Relaxed point defects in Sr2Al2S5 (C2/c)

Each is one defect in a periodic cell, named by the atoms that it adds and removes. Nearby atoms may have rearranged, and its site needn't be the most stable one. Unless it was free, the lattice is the bulk crystal's, which may come from another functional.

Fe in place of one Al atom (Al15FeS40Sr16, charge -1, atomic moments summing to 3.6 μB), relaxed in r2SCAN:
72
Lattice="5.1743 7.2504 7.8748 -5.1743 7.2504 -7.8748 -9.9715 7.2504 7.8899" pbc="T T T"
Sr -3.853 9.105 -4.761
Al -8.123 9.031 -3.305
S -3.442 6.639 -3.112
S -2.035 3.015 -2.107
S -9.607 10.249 -2.123
S -6.958 7.651 -1.961
S -4.317 10.282 -1.846
Al -0.815 4.43 -0.877
Al -8.412 11.679 -0.895
Sr -5.037 5.396 -0.832
Sr -2.03 8.474 -0.777
Sr -12.759 12.487 -0.718
Al -5.789 9.055 -0.647
S -0.521 11.236 -0.559
S -2.238 5.525 0.347
S -9.858 12.701 0.374
S -7.085 10.491 0.508
Al -1.752 12.684 0.595
S -4.611 7.907 0.819
Sr -5.457 13.408 0.827
S -12.203 15.099 0.819
S -3.263 11.516 1.824
S -0.569 14.085 1.927
S -8.159 15.934 1.946
S -0.736 8.567 2.068
Sr -3.231 6.289 3.074
Sr -6.293 9.109 3.13
Al -2.063 10.075 3.054
Sr -10.909 13.331 3.148
S -4.128 15.115 3.117
Al 0.604 12.693 3.274
S -1.659 3.224 3.419
S -9.23 10.472 3.443
S 1.046 5.543 3.571
S -6.518 12.761 3.591
S -11.01 16.203 4.287
S -3.542 9.113 4.35
S -0.745 11.301 4.445
S -8.284 18.519 4.431
Al -10.531 9.033 4.591
Sr 0.905 8.432 4.706
Al -0.369 4.452 4.812
S -5.787 6.608 4.77
Sr -3.718 12.588 4.772
Sr -6.66 15.624 4.751
Al -7.925 11.677 4.852
S -1.815 5.839 5.906
S -9.363 7.628 5.899
S -9.351 13.072 5.933
S -6.716 10.242 6.065
S 2.214 6.64 7.055
Sr -4.525 8.296 7.057
S -5.346 13.881 7.079
Al -8.208 9.014 7.245
S -2.868 11.307 7.389
S -7.674 16.3 7.431
S -0.132 9.008 7.5
S -9.496 10.455 8.407
Al -4.174 12.73 8.546
Sr 2.681 9.113 8.691
Sr -7.881 13.511 8.72
Sr -4.944 16.431 8.688
Al -1.548 10.09 8.756
Fe -9.133 17.201 8.844
S -5.663 11.498 9.722
S -2.991 14.113 9.873
S -0.316 11.504 9.978
S -7.86 18.712 10.063
Al -4.432 10.064 10.92
S -6.528 15.132 10.999
Al -1.796 12.715 11.185
Sr -6.132 12.606 12.672

Fe in place of one Al atom (Al15FeS40Sr16, charge +1, atomic moments summing to 3.6 μB), relaxed in r2SCAN:
72
Lattice="5.1743 7.2504 7.8748 -5.1743 7.2504 -7.8748 -9.9715 7.2504 7.8899" pbc="T T T"
Sr -3.838 9.175 -4.791
Al -8.121 9.027 -3.3
S -3.456 6.615 -3.126
Al -5.524 11.676 -3.035
S -2.047 3.023 -2.129
S -9.601 10.255 -2.112
S -6.973 7.632 -1.949
S -4.298 10.243 -1.83
Al -0.825 4.431 -0.894
Al -8.388 11.671 -0.881
Sr -12.587 12.56 -0.863
Sr -5.114 5.362 -0.773
Sr -2.105 8.358 -0.82
Al -5.787 9.03 -0.631
S -0.452 11.334 -0.476
S -2.278 5.493 0.339
S -9.833 12.726 0.372
S -7.073 10.477 0.522
Al -1.799 12.728 0.667
S -4.608 7.877 0.836
Sr -5.494 13.428 0.83
S -12.236 15.071 0.813
S -3.278 11.488 1.837
S -0.611 8.632 1.936
S -8.187 15.916 1.952
S -0.647 14.118 2.061
Al -2.056 10.033 2.998
Sr -3.288 6.101 3.114
Sr -6.264 9.108 3.131
Sr -10.823 13.373 3.107
S -4.133 15.13 3.109
Fe 0.542 12.727 3.329
S -1.651 3.223 3.43
S -9.239 10.498 3.442
S 1.073 5.501 3.584
S -6.549 12.809 3.587
S -3.418 8.988 4.325
S -11.023 16.192 4.31
S -0.681 11.226 4.401
S -8.315 18.511 4.433
Al -10.536 9.046 4.579
S -5.804 6.602 4.749
Sr 0.919 8.328 4.758
Sr -3.784 12.63 4.766
Sr -6.667 15.653 4.766
Al -7.931 11.699 4.853
S -1.788 5.821 5.914
S -9.355 7.636 5.877
S -9.363 13.098 5.942
S -6.703 10.253 6.045
S 2.232 6.658 7.082
Sr -4.518 8.331 7.062
S -5.386 13.883 7.072
Al -8.2 9.019 7.222
S -2.888 11.282 7.35
S -0.163 9.024 7.47
S -7.627 16.42 7.578
S -9.493 10.46 8.38
Al -4.193 12.712 8.515
Sr 2.614 9.212 8.685
Al -1.587 10.063 8.749
Sr -7.875 13.435 8.733
Sr -4.819 16.359 8.702
Al -9.177 17.334 8.805
S -5.674 11.477 9.705
S -2.998 14.089 9.84
S -0.355 11.453 9.994
S -7.986 18.662 10.198
Al -4.455 10.048 10.917
S -6.54 15.142 10.987
Al -1.828 12.701 11.169
Sr -6.09 12.652 12.646

Fe in place of one Al atom (Al15FeS40Sr16, charge +3, atomic moments summing to 2 μB), loosely relaxed in r2SCAN:
72
Lattice="5.1743 7.2504 7.8748 -5.1743 7.2504 -7.8748 -9.9715 7.2504 7.8899" pbc="T T T"
Sr -3.583 9.564 -4.949
Al -8.034 9.007 -3.464
S -4.783 7.202 -3.049
Al -5.483 11.679 -3.043
S -2.101 3.077 -2.158
S -6.631 7.67 -2.068
S -9.432 10.065 -2.099
S -4.199 10.343 -1.777
Al -0.818 4.472 -0.958
Al -8.315 11.609 -0.933
Sr -12.613 12.584 -0.846
Sr -2.022 8.489 -0.673
Sr -5.127 5.185 -0.631
Al -5.603 9.163 -0.505
S -0.407 11.26 -0.504
S -9.826 12.64 0.243
S -2.26 5.567 0.266
S -7.049 10.458 0.56
Al -1.833 12.597 0.568
Sr -5.454 13.393 0.813
S -12.187 15.113 0.777
S -4.593 7.818 0.877
S -3.295 11.365 1.726
S -0.658 14.113 1.836
S -0.503 8.711 2.043
S -8.26 15.823 2.007
Sr -10.419 13.432 2.939
Al -2.035 10.064 3.023
Sr -3.25 6.105 3.105
S -4.016 14.95 3.117
Al -9.68 17.225 3.111
Sr -6.358 8.972 3.172
Fe 0.291 12.906 3.297
S -1.528 3.194 3.361
S -9.233 10.512 3.435
S -6.679 12.901 3.513
S 1.138 5.46 3.567
S -3.429 9.016 4.32
S -11.065 16.02 4.345
S -0.875 11.453 4.444
S -8.344 18.436 4.483
Al -10.565 9.1 4.572
S -5.775 6.502 4.74
Sr 0.917 8.271 4.794
Al -7.927 11.711 4.844
Sr -4.047 12.316 4.791
Sr -6.614 15.664 4.796
S -9.303 7.69 5.808
S -1.759 5.808 5.88
S -9.338 13.132 5.916
S -6.628 10.291 5.99
S 2.275 6.656 7.045
Sr -4.475 8.28 7.025
S -5.329 13.85 7.097
Al -8.141 9.05 7.168
S -2.928 11.209 7.418
S -0.199 9.002 7.495
S -7.57 16.494 7.632
S -9.494 10.469 8.279
Sr 2.623 9.213 8.641
Al -4.24 12.62 8.577
Sr -7.887 13.527 8.707
Sr -4.814 16.352 8.742
Al -1.647 9.973 8.813
Al -9.077 17.425 8.901
S -5.753 11.417 9.79
S -2.993 13.992 9.858
S -0.347 11.304 10.072
S -8.101 18.955 10.287
S -6.567 15.192 10.986
Al -1.831 12.592 11.192
Sr -5.979 12.756 12.625

Fe in place of one Al atom (Al15FeS40Sr16, charge -3, atomic moments summing to 2.2 μB), relaxed in r2SCAN:
72
Lattice="5.1743 7.2504 7.8748 -5.1743 7.2504 -7.8748 -9.9715 7.2504 7.8899" pbc="T T T"
Sr -3.767 9.158 -4.773
Al -8.146 9.024 -3.297
S -3.472 6.705 -3.107
Al -5.521 11.671 -3.041
S -1.994 2.976 -2.15
S -9.617 10.253 -2.118
S -7.007 7.651 -1.929
S -4.306 10.255 -1.821
Al -0.798 4.364 -0.884
Al -8.411 11.668 -0.891
Sr -5.074 5.42 -0.823
Sr -1.958 8.431 -0.771
Al -5.786 9.039 -0.652
S -0.611 11.243 -0.579
S -2.323 5.313 0.329
S -9.854 12.7 0.367
S -7.08 10.48 0.499
Al -1.791 12.696 0.603
S -4.57 7.904 0.79
Sr -5.456 13.473 0.828
S -12.155 15.072 0.798
Fe 0.278 10.049 1.259
S -3.347 11.614 1.831
S -0.558 14.113 1.899
S -0.628 8.052 1.978
S -8.12 15.937 1.958
Al -1.699 10.218 2.746
Sr -3.064 6.437 3.018
Sr -6.106 9.212 3.083
S -4.184 15.14 3.14
Sr -11.008 13.238 3.154
Al 0.557 12.685 3.284
S -1.644 3.198 3.449
S -9.202 10.452 3.434
S 1.13 5.398 3.587
S -6.527 12.755 3.613
S -3.294 9.211 4.175
S -10.905 16.129 4.288
S -8.233 18.549 4.437
Sr 0.87 8.55 4.575
Al -10.477 8.996 4.588
S -0.781 11.406 4.558
S -5.687 6.677 4.661
Sr -3.679 12.531 4.736
Al -7.918 11.651 4.863
Sr -6.742 15.616 4.924
S -1.802 5.822 5.908
S -9.299 7.58 5.867
S -9.365 13.042 5.938
S -6.682 10.21 6.048
Sr -4.45 8.279 6.939
S 2.207 6.728 7.053
S -5.42 13.872 7.125
Al -8.171 8.964 7.229
Sr -7.706 19.556 7.3
S -2.944 11.29 7.406
S -0.166 9.043 7.46
S -7.781 16.465 7.543
S -9.488 10.384 8.384
Al -4.228 12.731 8.58
Sr 2.635 9.173 8.704
Sr -5.045 16.451 8.679
Al -1.559 10.115 8.752
Sr -8.087 13.816 8.78
S -5.679 11.49 9.785
S -2.98 14.128 9.842
S -0.304 11.526 9.946
S -7.949 18.637 10.145
Al -4.385 10.075 10.932
S -6.499 15.105 11.019
Al -1.763 12.752 11.159
Sr -6.128 12.616 12.717

Fe in place of one Al atom (Al15FeS40Sr16, charge -2, atomic moments summing to 2.8 μB), relaxed in r2SCAN:
72
Lattice="5.1743 7.2504 7.8748 -5.1743 7.2504 -7.8748 -9.9715 7.2504 7.8899" pbc="T T T"
Sr -3.839 9.075 -4.769
Al -8.107 9.038 -3.315
S -3.451 6.639 -3.099
S -1.998 3.01 -2.114
S -9.585 10.256 -2.134
S -6.954 7.663 -1.957
S -4.297 10.298 -1.873
Al -0.798 4.416 -0.854
Al -8.399 11.687 -0.908
Sr -5.044 5.408 -0.826
Sr -1.986 8.504 -0.733
Al -5.771 9.077 -0.667
S -0.536 11.218 -0.56
S -2.243 5.506 0.344
S -9.843 12.685 0.383
S -7.058 10.514 0.496
Al -1.756 12.672 0.576
S -4.609 7.927 0.807
Sr -5.455 13.435 0.828
S -12.209 15.033 0.823
S -3.277 11.538 1.826
S -0.565 14.059 1.922
S -8.138 15.93 1.933
S -0.862 8.496 2.122
Sr -3.145 6.421 3.047
Sr -6.312 9.11 3.131
Al -2.085 10.097 3.067
S -4.129 15.121 3.124
Sr -10.961 13.251 3.16
Al 0.616 12.667 3.272
S -1.63 3.213 3.407
S 1.033 5.585 3.546
S -9.213 10.471 3.459
S -6.517 12.766 3.607
S -10.977 16.166 4.275
S -3.607 9.213 4.381
S -8.266 18.521 4.407
S -0.763 11.315 4.458
Sr 0.933 8.552 4.585
Al -10.509 9.009 4.587
S -5.742 6.605 4.736
Al -0.359 4.474 4.79
Sr -3.738 12.576 4.785
Sr -6.675 15.647 4.809
Al -7.913 11.678 4.875
S -1.811 5.852 5.895
S -9.344 7.589 5.869
S -9.346 13.063 5.953
S -6.74 10.213 6.084
S 2.205 6.652 7.055
Sr -4.552 8.272 7.063
S -5.352 13.876 7.098
Sr -7.601 19.553 7.207
Al -8.218 8.951 7.254
S -2.875 11.317 7.4
S -0.132 9.018 7.461
S -7.594 16.42 7.452
S -9.518 10.387 8.403
Al -4.19 12.722 8.57
Sr 2.674 9.109 8.684
Al -1.535 10.093 8.742
Sr -7.945 13.765 8.698
Sr -4.931 16.454 8.677
Fe -9.276 17.121 8.89
S -5.681 11.488 9.734
S -2.972 14.111 9.865
S -0.287 11.501 9.956
S -7.903 18.622 10.107
Al -4.42 10.059 10.906
S -6.488 15.111 10.985
Al -1.763 12.71 11.167
Sr -6.159 12.591 12.687

Fe in place of one Al atom (Al15FeS40Sr16, atomic moments summing to 4.4 μB), loosely relaxed in r2SCAN:
72
Lattice="5.1743 7.2504 7.8748 -5.1743 7.2504 -7.8748 -9.9715 7.2504 7.8899" pbc="T T T"
Sr -3.852 9.11 -4.758
Al -8.135 9.027 -3.298
S -3.415 6.613 -3.118
Al -5.539 11.688 -3.043
S -2.045 3.02 -2.115
S -9.622 10.245 -2.105
S -6.965 7.639 -1.967
S -4.311 10.261 -1.835
Al -0.818 4.431 -0.888
Al -8.408 11.671 -0.883
Sr -5.051 5.374 -0.823
Sr -2.077 8.372 -0.811
Sr -12.657 12.61 -0.8
Al -5.79 9.032 -0.641
S -0.482 11.287 -0.535
S -2.244 5.504 0.36
S -9.841 12.723 0.377
S -7.089 10.469 0.511
Al -1.769 12.723 0.635
S -4.61 7.878 0.819
Sr -5.468 13.4 0.827
S -12.181 15.126 0.822
S -3.251 11.494 1.823
S -0.647 8.624 1.987
S -0.586 14.106 1.962
S -8.178 15.93 1.964
Al -2.041 10.062 3.046
Sr -3.27 6.173 3.106
Sr -6.258 9.113 3.122
Sr -10.862 13.382 3.135
S -4.139 15.12 3.115
Al 0.581 12.708 3.291
S -1.667 3.224 3.434
S -9.234 10.482 3.444
S 1.04 5.542 3.589
S -6.516 12.769 3.584
S -3.47 9.01 4.315
S -11.018 16.226 4.314
S -0.726 11.275 4.439
S -8.296 18.52 4.451
Al -10.535 9.042 4.588
Sr 0.897 8.398 4.745
Sr -6.653 15.614 4.736
S -5.805 6.61 4.766
Al -7.922 11.684 4.845
Sr -3.718 12.612 4.768
S -1.807 5.824 5.921
S -9.365 7.646 5.912
S -9.352 13.082 5.931
S -6.701 10.253 6.052
S 2.219 6.637 7.06
Sr -4.49 8.327 7.05
S -5.375 13.89 7.083
Al -8.191 9.036 7.244
S -2.889 11.293 7.377
S -0.152 9.002 7.508
S -7.738 16.287 7.484
S -9.487 10.473 8.402
Al -4.187 12.726 8.536
Sr 2.657 9.14 8.696
Sr -7.896 13.413 8.74
Sr -4.895 16.401 8.707
Al -1.572 10.081 8.761
Fe -9.156 17.314 8.787
S -5.669 11.497 9.726
S -3.003 14.108 9.864
S -0.341 11.491 9.986
S -7.889 18.743 9.999
Al -4.44 10.067 10.932
S -6.545 15.15 10.994
Al -1.819 12.713 11.183
Sr -6.122 12.645 12.641

Fe in place of one Al atom (Al15FeS40Sr16, charge +2, atomic moments summing to 2.7 μB), loosely relaxed in r2SCAN:
72
Lattice="5.1743 7.2504 7.8748 -5.1743 7.2504 -7.8748 -9.9715 7.2504 7.8899" pbc="T T T"
Sr -3.776 9.275 -4.833
Al -8.095 9.012 -3.299
S -3.433 6.571 -3.065
Al -5.506 11.654 -3.03
S -2.067 3.044 -2.179
S -9.575 10.257 -2.13
S -6.97 7.627 -1.921
S -4.287 10.212 -1.825
Al -0.84 4.432 -0.925
Al -8.364 11.675 -0.896
Sr -12.559 12.555 -0.893
Sr -2.098 8.37 -0.78
Sr -5.225 5.403 -0.704
Al -5.785 9.034 -0.606
S -0.473 11.29 -0.515
S -2.323 5.462 0.319
S -9.82 12.738 0.338
S -7.061 10.496 0.532
Al -1.816 12.648 0.648
Sr -5.496 13.441 0.836
S -12.263 15.063 0.811
S -4.603 7.884 0.868
S -3.301 11.459 1.83
S -0.578 8.653 1.978
S -8.216 15.889 1.96
S -0.562 13.921 2.126
Al -2.071 10.028 3.001
Al -9.645 17.286 3.047
Sr -3.282 6.096 3.128
Sr -6.291 9.097 3.15
Sr -10.721 13.4 3.065
S -4.07 15.099 3.09
S -1.61 3.188 3.427
S -9.239 10.527 3.43
Fe 0.595 12.72 3.433
S 1.121 5.455 3.598
S -6.576 12.851 3.58
S -11.032 16.164 4.32
S -3.404 8.993 4.35
S -0.725 11.309 4.4
S -8.319 18.495 4.431
Al -10.541 9.066 4.55
S -5.791 6.583 4.727
Sr 0.935 8.256 4.781
Sr -3.851 12.608 4.783
Sr -6.645 15.676 4.759
Al -7.934 11.72 4.855
S -9.327 7.651 5.815
S -1.752 5.819 5.899
S -6.704 10.275 6.047
S -9.374 13.114 5.951
Sr -4.534 8.34 7.067
S -5.402 13.877 7.087
S 2.308 6.736 7.156
Al -8.205 9.017 7.2
S -2.926 11.265 7.348
S -0.234 9.015 7.425
S -7.581 16.48 7.605
S -9.535 10.433 8.349
Al -4.221 12.69 8.529
Sr 2.468 9.389 8.68
Al -1.632 10.042 8.745
Sr -7.884 13.438 8.73
Sr -4.77 16.351 8.69
Al -9.184 17.343 8.785
S -5.709 11.46 9.72
S -2.986 14.062 9.823
S -0.355 11.4 9.992
S -8.036 18.761 10.158
S -6.559 15.174 10.955
Al -1.824 12.675 11.159
Sr -6.033 12.703 12.624
